Computed properties of SrCa2Ga4O9 (R32)

SrCa2Ga4O9 was derived from Ba3In4O9 (R32; itself a constructed crystal) by replacing Ba by Sr, then replacing 66.7% of the Sr by Ca in an ordered pattern, then replacing In by Ga.

Structure relaxed by r2SCAN in the program VASP. Also run on that structure: G0W0@PBE (VASP). Relaxed separately: PBEsol (VASP).

Computing times, on virtual CPUs of a shared Intel Xeon server
Method | k-points | One run
r2SCAN (VASP) | 5×5×5 | 4.4 min on 2 CPUs
PBEsol (VASP) | 5×5×5 | 4.2 min on 1 CPU
HSE06 (VASP) | 3×3×3 | 6.5 min on 16 CPUs
G0W0@PBE (VASP) | 3×3×3 | 11 min on 16 CPUs
evGW0@r2SCAN (VASP) | 2×2×2 | 5.2 min on 12 CPUs
G0W0+BSE (VASP) | 5×5×5 | 18 min on 16 CPUs
One run is the wall time to compute the 16-atom cell from scratch, at fixed geometry with those k-points, plus any analysis of its bands, orbitals and charges, which differs between methods. Semilocal runs correct the energies, forces and stresses of HSE06 (VASP) for a coarse k-mesh, and a single run's time leaves them out. The time of a method with +BSE in its name includes its semilocal bands and screening, but not the run whose gap it borrows.

A machine-learned potential finds that this structure, once disturbed, distorts and gains at least 40 meV per atom. The G0W0@PBE gap is rough, as its basis and k-mesh aren't fully converged.

data_SrCa2Ga4O9
_symmetry_space_group_name_H-M 'R32'
_symmetry_Int_Tables_number 155
_cell_length_a 5.385
_cell_length_b 5.385
_cell_length_c 22.277
_cell_angle_alpha 90
_cell_angle_beta 90
_cell_angle_gamma 120
loop_
_atom_site_label
_atom_site_fract_x
_atom_site_fract_y
_atom_site_fract_z
O1 0 0.4569 0
O2 0.3466 0.2437 0.11
Ga1 0 0 0.1577
Ga2 0 0 0.2818
Sr1 0 0 0
Ca1 0 0 0.4139

Method | Band gap (eV) | Formation energy (eV/atom) | Volume per atom (Å³) | Harmonic-mean electron mass (m_e)
r2SCAN | 3.15 | −2.445 | 11.65 | 0.335
G0W0@PBE | 4.14 | n/a | n/a | n/a
PBEsol | 2.56 | −2.296 | 11.60 | 0.317

In r2SCAN the gap is nearly direct; the valence edge is mainly O p; the conduction edge is mainly Ga s and O s. The self-consistent evGW0@r2SCAN in the program VASP gives a band gap of 4.56 eV. Excitons were added by the Bethe-Salpeter equation (G0W0+BSE, in VASP), on r2SCAN bands moved rigidly to the gap of G0W0@PBE. The equation's k-mesh and limited bands can put its refractive index 5% off, or 10% near the absorption edge. Too narrow a borrowed gap puts the excitons too low by as much, and an index too high. In G0W0+BSE, the mean refractive index at 589 nm is 2.00.

At 0 K, the machine-learned potential MACE-MPA-0+D3(BJ) finds it unstable, with imaginary vibration at the zone centre (down to 67i cm⁻¹).